Relaxed structures: R-3m CuAlO2(01-12) on R3m GeTe(11-20)

3 cells of CuAlO2(01-12) on 2 of GeTe(11-20), with [01-1-1] along [2-201]; the film is strained by +4.3% and −0.5% in the plane and −1.1% along its normal. The learned potential PET-MAD placed the film on the substrate, for up to three pairs of terminations. DFT then relaxed up to 6 Å on each side of the interface, with the rest of the substrate held and the rest of the film rigid, and the same atoms of each slab alone.

The interface (24 Al, 24 Cu, 22 Ge, 48 O and 22 Te atoms), relaxed in r2SCAN+rVV10:
140
Lattice="0.281 6.0019 0 -8.639 0 0 0 0 53.76" pbc="T T F"
Te -4.534 2.761 6.659
Te -0.215 2.761 6.659
Ge -4.619 0.068 6.928
Ge -0.3 0.068 6.928
Ge -6.559 2.937 8.539
Ge -2.24 2.937 8.539
Te -6.555 5.783 8.732
Te -2.236 5.783 8.732
Te -4.497 2.795 10.925
Te -0.178 2.795 10.925
Ge -4.406 0.078 11.004
Ge -0.087 0.078 11.004
Ge -6.358 2.988 12.989
Ge -2.038 2.988 12.989
Te -6.506 5.795 12.989
Te -2.186 5.795 12.989
Te -4.487 2.794 15.077
Te -0.167 2.794 15.077
Ge -4.057 5.989 15.077
Ge 0.262 5.989 15.077
Ge -6.358 2.988 17.166
Ge -2.038 2.988 17.166
Te -6.506 5.795 17.166
Te -2.186 5.795 17.166
Te -4.487 2.794 19.254
Te -0.167 2.794 19.254
Ge -4.057 5.989 19.254
Ge 0.262 5.989 19.254
Ge -6.358 2.988 21.342
Ge -2.038 2.988 21.342
Te -6.506 5.795 21.342
Te -2.186 5.795 21.342
Ge -0.069 0.021 23.379
Ge -4.393 0.053 23.367
Te -4.486 2.784 23.427
Te -0.222 2.788 23.459
Te -6.551 5.763 25.536
Ge -6.552 2.935 25.597
Ge -2.164 2.944 25.628
Te -2.227 5.794 25.677
Ge -0.232 0.05 27.46
Te -0.13 2.765 27.544
Ge -4.62 0.091 27.573
Te -4.666 2.782 27.597
O -3.957 0.635 29.941
O -6.853 0.677 29.898
O -1.105 0.638 29.973
Al -8.284 1.715 30.411
Al -5.41 1.736 30.387
Cu -3.782 4.822 30.408
Cu -0.947 4.825 30.408
Cu -6.691 4.867 30.352
Al -2.514 1.669 30.489
O -6.819 3.014 30.773
O -3.905 2.969 30.809
O -1.079 2.974 30.813
O -5.395 1.443 32.238
O -8.262 1.443 32.254
O -2.513 1.418 32.304
Al -6.816 2.635 32.675
Al -3.944 2.62 32.697
Al -1.052 2.624 32.699
Cu -8.108 5.624 32.708
Cu -5.243 5.625 32.698
Cu -2.359 5.604 32.739
O -8.243 3.81 33.159
O -5.363 3.809 33.155
O -2.485 3.794 33.167
O -6.813 2.215 34.528
O -3.941 2.213 34.539
O -1.051 2.214 34.54
Cu -6.942 0.394 35.016
Cu -4.062 0.394 35.016
Cu -1.182 0.394 35.016
Al -8.242 3.395 35.015
Al -5.362 3.395 35.015
Al -2.482 3.395 35.015
O -6.779 4.567 35.516
O -3.899 4.567 35.516
O -1.019 4.567 35.516
O -8.233 2.919 36.846
O -5.353 2.919 36.846
O -2.473 2.919 36.846
Cu -8.349 1.091 37.348
Cu -5.469 1.091 37.348
Cu -2.589 1.091 37.348
Al -6.769 4.092 37.347
Al -3.89 4.092 37.347
Al -1.01 4.092 37.347
O -8.186 5.265 37.847
O -5.306 5.265 37.847
O -2.426 5.265 37.847
O -6.76 3.616 39.178
O -3.881 3.616 39.178
O -1.001 3.616 39.178
Cu -6.876 1.788 39.679
Cu -3.997 1.788 39.679
Cu -1.117 1.788 39.679
Al -8.177 4.789 39.678
Al -5.297 4.789 39.678
Al -2.417 4.789 39.678
O -6.713 5.962 40.179
O -3.834 5.962 40.179
O -0.954 5.962 40.179
O -8.167 4.313 41.51
O -5.288 4.313 41.51
O -2.408 4.313 41.51
Cu -8.284 2.485 42.011
Cu -5.404 2.485 42.011
Cu -2.524 2.485 42.011
Al -6.704 5.486 42.01
Al -3.824 5.486 42.01
Al -0.945 5.486 42.01
O -8.41 0.663 42.488
O -5.53 0.663 42.488
O -2.65 0.663 42.488
O -6.701 5.085 43.873
O -3.822 5.085 43.873
O -0.942 5.085 43.873
Al -8.408 0.256 44.341
Al -5.528 0.256 44.341
Al -2.648 0.256 44.341
Cu -6.829 3.275 44.307
Cu -3.949 3.275 44.307
Cu -1.069 3.275 44.307
O -6.954 1.453 44.737
O -4.074 1.453 44.737
O -1.195 1.453 44.737
O -8.135 5.938 46.271
O -5.255 5.938 46.271
O -2.375 5.938 46.271
Al -6.938 1.266 46.568
Al -4.058 1.266 46.568
Al -1.179 1.266 46.568
Cu -8.259 4.077 46.642
Cu -5.379 4.077 46.642
Cu -2.5 4.077 46.642
O -8.37 2.262 47.084
O -5.49 2.262 47.084
O -2.61 2.262 47.084

The strained slab of R-3m CuAlO2(01-12) alone (24 Al, 24 Cu and 48 O atoms), relaxed in r2SCAN+rVV10:
96
Lattice="0.281 6.0019 0 -8.639 0 0 0 0 30.24" pbc="T T F"
O -6.851 0.639 6.554
O -3.971 0.639 6.554
O -1.091 0.639 6.554
Cu -6.681 4.829 7.01
Cu -3.801 4.829 7.01
Cu -0.921 4.829 7.01
Al -8.283 1.63 7.074
Al -5.403 1.63 7.074
Al -2.523 1.63 7.074
O -6.803 2.964 7.367
O -3.923 2.964 7.367
O -1.044 2.964 7.367
O -8.264 1.44 8.896
O -5.385 1.44 8.896
O -2.505 1.44 8.896
Al -6.811 2.638 9.293
Al -3.932 2.638 9.293
Al -1.052 2.638 9.293
Cu -8.111 5.622 9.336
Cu -5.231 5.622 9.336
Cu -2.351 5.622 9.336
O -8.238 3.808 9.759
O -5.359 3.808 9.759
O -2.479 3.808 9.759
O -6.809 2.226 11.142
O -3.93 2.226 11.142
O -1.05 2.226 11.142
Cu -6.936 0.404 11.623
Cu -4.056 0.404 11.623
Cu -1.176 0.404 11.623
Al -8.236 3.405 11.622
Al -5.356 3.405 11.622
Al -2.477 3.405 11.622
O -6.773 4.577 12.123
O -3.893 4.577 12.123
O -1.013 4.577 12.123
O -8.227 2.929 13.454
O -5.347 2.929 13.454
O -2.468 2.929 13.454
Cu -8.343 1.101 13.955
Cu -5.463 1.101 13.955
Cu -2.584 1.101 13.955
Al -6.764 4.102 13.954
Al -3.884 4.102 13.954
Al -1.004 4.102 13.954
O -8.18 5.275 14.455
O -5.3 5.275 14.455
O -2.421 5.275 14.455
O -6.754 3.626 15.785
O -3.875 3.626 15.785
O -0.995 3.626 15.785
Cu -6.87 1.798 16.287
Cu -3.991 1.798 16.287
Cu -1.111 1.798 16.287
Al -8.171 4.799 16.286
Al -5.291 4.799 16.286
Al -2.412 4.799 16.286
O -6.707 5.972 16.786
O -3.828 5.972 16.786
O -0.948 5.972 16.786
O -8.162 4.323 18.117
O -5.282 4.323 18.117
O -2.402 4.323 18.117
Cu -8.278 2.495 18.618
Cu -5.398 2.495 18.618
Cu -2.518 2.495 18.618
Al -6.698 5.496 18.617
Al -3.819 5.496 18.617
Al -0.939 5.496 18.617
O -8.404 0.673 19.096
O -5.524 0.673 19.096
O -2.645 0.673 19.096
O -6.695 5.095 20.481
O -3.816 5.095 20.481
O -0.936 5.095 20.481
Al -8.402 0.266 20.948
Al -5.522 0.266 20.948
Al -2.643 0.266 20.948
Cu -6.823 3.285 20.915
Cu -3.943 3.285 20.915
Cu -1.064 3.285 20.915
O -6.948 1.464 21.344
O -4.069 1.464 21.344
O -1.189 1.464 21.344
O -8.129 5.948 22.878
O -5.249 5.948 22.878
O -2.369 5.948 22.878
Al -6.932 1.276 23.176
Al -4.053 1.276 23.176
Al -1.173 1.276 23.176
Cu -8.253 4.087 23.249
Cu -5.373 4.087 23.249
Cu -2.494 4.087 23.249
O -8.364 2.272 23.692
O -5.484 2.272 23.692
O -2.605 2.272 23.692
